Relaxed structures: In0.75Al0.25As/In0.25Al0.75As0.25Sb0.75 on In0.875Al0.125As(001)

Each layer is strained to the substrate's lattice, and an alloy is one quasirandom cell.

A superlattice of the two layers (Al22As32In26Sb16), relaxed in r2SCAN:
96
Lattice="8.5334 0 0 0 8.5334 0 0 0 36.4117" pbc="T T T"
In 4.254 8.508 0.536
Al 4.3 4.28 0.597
In 8.502 4.294 0.823
In 0.03 8.495 0.766
As 2.3 4.278 2.095
As 6.227 4.289 2.148
As 2.217 8.514 2.2
As 6.335 8.505 2.159
In 6.308 2.132 3.663
In 2.232 2.156 3.671
In 2.238 6.369 3.728
In 6.307 6.396 3.719
As 8.533 2.141 5.068
As 8.526 6.39 5.128
As 4.272 2.131 5.344
As 4.288 6.398 5.409
In 8.51 0.023 6.634
In 8.507 4.242 6.635
Al 4.281 0.022 6.685
Al 4.286 4.241 6.685
As 2.232 0.002 8.041
As 2.224 4.262 8.028
As 6.291 0.102 8.132
As 6.302 4.163 8.119
In 2.187 2.138 9.57
Al 6.344 2.143 9.564
In 2.193 6.394 9.567
In 6.342 6.391 9.564
As 8.43 2.117 10.906
As 0 6.421 11.007
As 4.369 2.218 11.084
As 4.269 6.318 11.187
In 8.496 0.032 12.528
Al 4.275 4.242 12.527
In 8.528 4.24 12.46
In 4.298 0.029 12.598
As 2.214 4.239 13.914
As 6.32 4.253 13.908
As 2.107 0.024 14.058
As 6.422 0.019 14.15
In 6.403 6.309 15.531
In 2.13 6.36 15.509
In 2.127 2.173 15.562
In 6.404 2.234 15.585
As 0.008 2.265 17.144
As 4.255 2.255 17.103
As 4.267 6.295 17.052
As 8.531 6.283 17.087
Al 4.186 4.295 18.492
In 4.348 8.529 18.469
In 8.427 8.524 18.532
Al 0.086 4.297 18.563
Sb 6.364 4.264 20.023
As 2.175 4.372 19.954
Sb 2.155 8.449 20.113
As 6.348 0.005 20.172
Al 6.287 6.466 21.526
Al 6.288 2.065 21.553
In 2.224 2.266 21.564
Al 2.25 6.269 21.562
As 4.291 6.381 23.011
Sb 8.517 6.383 22.987
As 4.366 2.136 23.111
Sb 8.437 2.136 23.102
Al 4.322 4.282 24.417
Al 4.294 8.505 24.419
Al 8.491 4.296 24.591
Al 8.52 8.492 24.589
Sb 2.178 4.339 26.001
Sb 2.182 8.446 26.026
Sb 6.361 4.277 26.11
Sb 6.365 8.526 26.139
In 2.141 2.126 27.691
Al 6.392 2.169 27.7
Al 2.149 6.392 27.673
Al 6.391 6.371 27.695
Sb 4.271 6.319 29.238
Sb 4.349 2.225 29.346
Sb 0 6.338 29.252
Sb 8.452 2.208 29.367
Al 4.194 4.309 30.935
In 4.378 8.505 30.932
Al 0.08 4.313 30.968
In 8.392 8.503 31.03
As 2.165 4.372 32.354
Sb 6.376 4.286 32.46
Sb 2.169 8.446 32.567
As 6.324 8.52 32.696
Al 6.274 2.094 34.012
In 2.238 2.286 33.996
Al 2.263 6.242 33.993
Al 6.275 6.438 34.036
Sb 0.016 6.364 35.412
Sb 8.445 2.153 35.508
As 4.26 6.261 35.478
As 4.358 2.257 35.56
